Relaxed structures from a DFT study of interstitial H in amorphous Ga2O3

They can include metastable forms and reference structures, such as a clean host or a free molecule. Learned potentials proposed many of the starting structures, and made any amorphous part.

A periodic cell (Ga72HO108, charge -1), relaxed in HSE06:
181
Lattice="12.9124 0 0 0 12.9124 0 0 0 12.9124" pbc="T T T"
Ga 10.249 6.552 0.037
O 4.124 6.977 0.201
O 4.309 3.226 0.342
Ga 7.72 1.966 0.662
Ga 0.317 3.33 0.693
O 0.527 8.803 0.749
O 11.358 3.419 0.93
O 0.954 1.659 0.952
O 7.442 10.236 0.967
Ga 8.257 11.868 0.991
O 9.22 5.194 1.106
O 7.053 0.312 1.214
O 2.764 10.933 1.249
Ga 0.95 10.516 1.251
Ga 7.413 5.095 1.362
O 11.47 6.259 1.401
Ga 0.412 6.427 1.383
Ga 10.82 0.428 1.524
O 9.969 11.729 1.57
O 0.285 12.218 1.567
O 9.306 1.564 1.711
O 6.874 3.345 1.69
O 1.059 4.648 1.744
Ga 3.631 12.563 1.681
Ga 4.189 9.854 1.752
O 4.457 5.148 1.877
Ga 5.01 3.268 2.074
Ga 4.742 7.064 2.128
Ga 10.645 4.621 2.247
O 5.649 8.782 2.184
O 4.809 1.325 2.283
O 3.207 8.301 2.324
O 6.814 6.451 2.409
O 4.984 11.514 2.422
Ga 10.586 9.896 2.54
Ga 0.748 0.823 2.69
Ga 6.249 0.131 2.877
Ga 7.049 9.758 2.933
O 2.571 0.313 2.998
O 11.753 1.017 2.962
O 0.499 7.113 3.121
O 1.035 10.084 3.201
O 7.575 11.623 3.199
Ga 1.776 8.425 3.414
Ga 8.993 1.888 3.517
O 9.542 3.633 3.487
Ga 0.786 4.268 3.546
O 11.958 4.866 3.644
O 8.686 9.187 3.568
O 1.149 2.502 3.755
O 4.208 3.278 3.784
O 7.25 1.471 3.893
H 8.258 11.681 3.874
Ga 3.786 1.409 3.976
O 9.793 6.311 4.045
O 4.678 6.596 4.021
Ga 11.758 6.745 4.096
Ga 6.503 6.409 4.202
Ga 3.826 4.992 4.359
O 11.045 11.253 4.444
O 11.149 8.49 4.496
Ga 1.475 11.259 4.548
O 5.268 0.183 4.599
O 2.001 5.223 4.581
O 0.603 12.858 4.557
Ga 11.553 0.13 4.657
O 6.003 10.07 4.741
O 9.796 0.872 4.845
O 7.178 4.803 4.785
Ga 9.034 4.791 4.789
Ga 9.223 7.946 4.831
O 3.165 10.642 5.031
O 2.161 8.046 5.221
Ga 4.818 11.407 5.167
O 7.295 7.59 5.343
Ga 1.158 1.703 5.457
Ga 11.676 9.939 5.527
O 2.936 1.107 5.578
Ga 6.61 1.259 5.648
O 12.235 1.659 5.796
O 12.476 6.405 5.868
Ga 1.398 6.519 5.875
O 0.52 10.417 5.909
O 4.697 4.968 6.033
Ga 6.341 8.933 6.15
O 7.77 2.71 6.274
Ga 6.263 3.949 6.251
O 9.86 4.497 6.415
Ga 2.921 9.28 6.446
O 5.279 2.305 6.46
O 9.8 7.337 6.541
O 7.658 0 6.575
Ga 9.426 0.499 6.604
O 1.756 2.854 6.846
O 4.617 8.604 6.92
Ga 11.16 5.687 6.997
O 5.101 11.842 7.004
O 10.849 12.363 7.038
Ga 3.502 2.027 7.172
O 7.501 9.902 7.227
Ga 11.761 2.454 7.324
O 2.128 5.667 7.324
O 11.687 9.38 7.36
Ga 8.673 3.626 7.584
O 12.259 4.199 7.599
O 7.19 4.873 7.623
Ga 3.911 5.314 7.627
Ga 6.824 11.584 7.57
O 9.939 1.983 7.745
Ga 0.611 10.049 7.737
O 2.486 10.65 7.675
O 1.52 8.37 7.781
Ga 1.187 4.188 8.001
Ga 10.468 8.17 7.997
O 3.217 0.616 8.367
O 3.81 3.628 8.367
Ga 3.851 11.558 8.491
Ga 11.74 12.651 8.586
O 12.501 1.459 8.705
O 4.854 6.366 8.741
O 10.795 6.372 8.71
O 6.724 8.031 8.838
Ga 4.907 8.506 8.824
Ga 6.685 6.091 8.891
O 0.01 11.297 9.05
Ga 7.808 9.572 9.198
O 5.1 10.309 9.18
O 7.691 11.564 9.171
O 9.124 3.762 9.383
O 9.553 8.853 9.371
Ga 1.785 7.795 9.5
Ga 9.811 1.823 9.694
O 1.372 3.518 9.657
O 1.137 6.168 9.776
O 10.467 0.041 9.902
O 7.993 1.377 9.923
Ga 9.723 5.466 9.921
Ga 2.629 0.762 10.113
Ga 4.268 3.669 10.137
O 6.071 4.016 10.171
O 8 6.132 10.203
O 3.504 8.213 10.157
O 3.253 11.929 10.316
Ga 0.06 2.442 10.408
O 0.655 8.904 10.552
O 3.894 1.961 10.744
Ga 7.52 12.591 10.702
O 11.119 2.59 10.794
Ga 7.302 2.885 10.841
Ga 12.889 10.603 10.774
O 1.031 0.963 11.034
Ga 1.508 5.053 11.139
O 8.173 9.862 11.091
O 3.417 4.873 11.297
Ga 9.831 8.991 11.275
O 11.069 10.529 11.311
O 10.441 5.238 11.574
O 6.141 8.207 11.566
O 6.152 11.662 11.562
Ga 10.462 12.234 11.612
Ga 4.32 11.525 11.714
Ga 7.323 6.828 11.802
Ga 4.3 8.197 11.819
O 0.414 3.739 11.867
O 11.205 7.849 11.852
O 6.461 1.718 12.052
Ga 0.097 8.02 12.084
O 8.732 12.48 12.105
O 8.643 2.959 12.203
Ga 6.707 9.914 12.232
O 0.816 11.346 12.163
Ga 10.402 3.522 12.256
Ga 4.675 1.685 12.395
O 0.949 6.429 12.516
O 8.819 7.627 12.466
O 4.554 9.894 12.606
Ga 0.464 0.17 12.744
O 11.482 0.443 12.673
O 6.461 5.453 12.68
O 3.882 0.088 12.808
Ga 4.476 5.131 12.88
